Relaxed crystal structures

Ca2SnSe4 (Cmmm), relaxed in r2SCAN+rVV10:
{"group": "Cmmm", "cell": {"a": 8.408, "b": 11.726, "c": 4.002}, "sites": [["Ca", "4e", 0.25, 0.25, 0], ["Sn", "2c", 0.5, 0, 0.5], ["Se", "4g", 0.275, 0, 0], ["Se", "4j", 0, 0.2663, 0.5]]}

Ca2BCF3 (Cmce), relaxed in r2SCAN+rVV10:
{"group": "Cmce", "cell": {"a": 23.677, "b": 5.376, "c": 5.376}, "sites": [["Ca", "8d", 0.079, 0, 0], ["Ca", "8d", 0.3075, 0, 0], ["B", "8f", 0, 0.3611, 0.8612], ["C", "8f", 0, 0.1591, 0.6591], ["F", "16g", 0.1353, 0.2475, 0.2525], ["F", "8e", 0.25, 0.2506, 0.25]]}

Ca2BCF3 (P4/mbm), relaxed in r2SCAN+rVV10:
{"group": "P4/mbm", "cell": {"a": 5.372, "c": 23.748}, "sites": [["Ca", "2a", 0, 0, 0], ["Ca", "4e", 0, 0, 0.1575], ["Ca", "4f", 0, 0.5, 0.2708], ["Ca", "4e", 0, 0, 0.3854], ["Ca", "2c", 0, 0.5, 0.5], ["B", "8k", 0.3611, 0.8611, 0.0785], ["C", "8k", 0.1592, 0.6592, 0.0787], ["F", "8k", 0.2526, 0.7526, 0.2136], ["F", "8k", 0.2497, 0.7497, 0.3281], ["F", "8k", 0.25, 0.75, 0.4427]]}

Ca2BCF3 (P4/nbm), relaxed in r2SCAN+rVV10:
{"group": "P4/nbm", "origin": 1, "cell": {"a": 5.375, "c": 23.669}, "sites": [["Ca", "2a", 0, 0, 0], ["Ca", "4g", 0, 0, 0.1565], ["Ca", "4h", 0, 0.5, 0.2701], ["Ca", "4g", 0, 0, 0.385], ["Ca", "2d", 0, 0.5, 0.5], ["B", "8m", 0.3613, 0.8613, 0.0773], ["C", "8m", 0.1593, 0.6593, 0.0773], ["F", "8m", 0.2527, 0.7527, 0.2128], ["F", "8m", 0.2497, 0.7497, 0.3276], ["F", "8m", 0.25, 0.75, 0.4425]]}

Ca2BCF3 (Pcca), relaxed in r2SCAN+rVV10:
{"group": "Pcca", "cell": {"a": 5.376, "b": 23.678, "c": 5.377}, "sites": [["Ca", "4c", 0, 0.056, 0.25], ["Ca", "4c", 0, 0.2141, 0.25], ["Ca", "4c", 0, 0.6724, 0.25], ["Ca", "4c", 0, 0.4425, 0.25], ["B", "8f", 0.3612, 0.1351, 0.1112], ["C", "8f", 0.1592, 0.1351, 0.9091], ["F", "4d", 0.25, 0, 0.0046], ["F", "8f", 0.2528, 0.2703, 0.0028], ["F", "8f", 0.2497, 0.3851, -0.0004], ["F", "4e", 0.25, 0.5, 0.0001]]}
